Relaxed crystal structures

LiNiF4 (C2/m), relaxed in r2SCAN+U:
{"group": "C2/m", "cell": {"a": 6.612, "b": 6.143, "c": 2.981, "beta": 92.85}, "sites": [["Li", "2a", 0, 0, 0], ["Ni", "2d", 0, 0.5, 0.5], ["F", "4h", 0, 0.2097, 0.5], ["F", "4i", 0.3124, 0, 0.0219]]}

NiSiF6 (R-3), relaxed in r2SCAN+U:
{"group": "R-3", "cell": {"a": 4.828, "c": 12.817}, "sites": [["Ni", "3a", 0, 0, 0], ["Si", "3b", 0, 0, 0.5], ["F", "18f", 0.3027, 0.3663, 0.0905]]}

MgNiF4 (Cmmm), relaxed in r2SCAN+U:
{"group": "Cmmm", "cell": {"a": 6.551, "b": 6.583, "c": 3.063}, "sites": [["Ni", "2a", 0, 0, 0], ["Mg", "2c", 0.5, 0, 0.5], ["F", "4g", 0.3053, 0, 0], ["F", "4j", 0, 0.199, 0.5]]}
